Relaxed surfaces of IrNi3As3Se5 (P1)

Miller indices refer to the conventional cell with roughly a = 5.9 Å, b = 5.9 Å, c = 5.9 Å, alpha = 90.1°, beta = 90.0°, gamma = 90.0°. A slab's termination, or an adsorbate's site, needn't be the most stable one. Unless it was free, the lattice is the bulk crystal's, which may come from another functional.

A (010) slab (6 As, 2 Ir, 6 Ni and 10 Se atoms), relaxed in r2SCAN with the first 12 atoms held:
24
Lattice="5.8825 0 0 0.0039 5.9181 0 0 0 24.6324" pbc="T T F"
As 0.702 3.63 10.107
Se 3.603 5.182 10.09
Ni 2.876 2.951 10.848
Ir 5.867 5.879 10.785
Se 5.14 2.267 11.549
Se 2.207 0.693 11.554
As 2.156 3.647 13.079
Se 5.129 5.154 13.107
Ni 5.864 2.906 13.817
Ni 2.861 5.864 13.782
As 0.667 0.683 14.475
Se 3.583 2.239 14.493
Se 4.945 5.119 7.124
As 1.9 3.794 7.21
Ni 5.737 2.987 8.016
Ni 2.784 5.821 7.989
Se 3.484 2.231 8.347
As 0.563 0.656 8.44
As 0.625 3.632 16.13
Se 3.516 5.17 16.232
Ir 5.803 0.024 16.639
Ni 2.835 2.886 16.644
Se 2.05 0.814 17.506
Se 5.005 2.275 17.495

A (100) slab (6 As, 2 Ir, 6 Ni and 10 Se atoms), relaxed in r2SCAN with the first 12 atoms held:
24
Lattice="5.9181 0 0 -0.0337 5.9189 0 0 0 24.5468" pbc="T T F"
As 2.199 3.666 10.07
Se 5.153 5.191 10.117
Ni 5.899 2.965 10.777
Ni 2.894 5.9 10.782
Se 0.696 0.742 11.504
Se 3.605 2.258 11.504
Se 0.689 3.649 13.042
Se 3.576 5.208 13.049
Ir 5.916 0.055 13.771
Ni 2.937 2.942 13.781
As 2.246 0.736 14.487
As 5.159 2.287 14.471
Se 3.745 5.098 7.148
Se 0.855 3.603 7.15
Ni 3.021 2.951 7.999
Ir 0.042 5.845 7.994
As 2.339 0.674 8.467
As 5.251 2.217 8.459
As 2.359 3.687 16.088
Se 5.298 5.241 16.148
Ni 0.129 2.937 16.538
Ni 3.066 0.089 16.557
Se 1.04 0.945 17.428
Se 3.849 2.249 17.423

A (001) slab (6 As, 2 Ir, 6 Ni and 10 Se atoms), relaxed in r2SCAN with the first 12 atoms held:
24
Lattice="5.8825 0 0 -0.0235 5.919 0 0 0 24.6003" pbc="T T F"
As 2.172 2.331 10.123
As 0.694 5.279 10.156
Ni 2.892 0.104 10.831
Ni -0.003 3.074 10.859
Se 5.156 0.809 11.511
Se 3.599 3.753 11.522
Se 2.223 0.823 13.085
As 0.683 3.744 13.078
Ir 5.879 0.059 13.822
Ni 2.873 3.056 13.82
Se 5.141 2.385 14.533
Se 3.591 5.286 14.522
Se 2.217 0.978 7.139
As 0.812 3.863 7.132
Ir 0.1 0.083 7.973
Ni 2.897 3.078 8.011
Se 5.197 2.423 8.444
Se 3.637 5.312 8.393
As 2.179 2.457 16.236
As 0.666 5.421 16.196
Ni 2.972 0.237 16.633
Ni 5.799 3.169 16.664
Se 5.096 1.011 17.484
Se 3.643 3.967 17.471
